Relaxed crystal structures

BaSmFe2O5 (P4/mmm), relaxed in r2SCAN+U:
{"group": "P4/mmm", "cell": {"a": 3.957, "c": 7.529}, "sites": [["Ba", "1a", 0, 0, 0], ["Sm", "1b", 0, 0, 0.5], ["Fe", "2h", 0.5, 0.5, 0.268], ["O", "1c", 0.5, 0.5, 0], ["O", "4i", 0, 0.5, 0.3057]]}

Ba2SmFe3O8 (P4/mmm), relaxed in r2SCAN+U:
{"group": "P4/mmm", "cell": {"a": 3.947, "c": 11.879}, "sites": [["Sm", "1d", 0.5, 0.5, 0.5], ["Ba", "2h", 0.5, 0.5, 0.1611], ["Fe", "1a", 0, 0, 0], ["Fe", "2g", 0, 0, 0.3369], ["O", "2g", 0, 0, 0.1823], ["O", "4i", 0, 0.5, 0.3786], ["O", "2f", 0, 0.5, 0]]}

BaFe2O4 (Pmna), relaxed in r2SCAN+U:
{"group": "Pmna", "cell": {"a": 11.722, "b": 4.323, "c": 4.278}, "sites": [["Ba", "2a", 0, 0, 0], ["Fe", "4g", 0.25, 0.2613, 0.25], ["O", "4e", 0.3416, 0, 0], ["O", "4f", 0.1526, 0.5, 0]]}
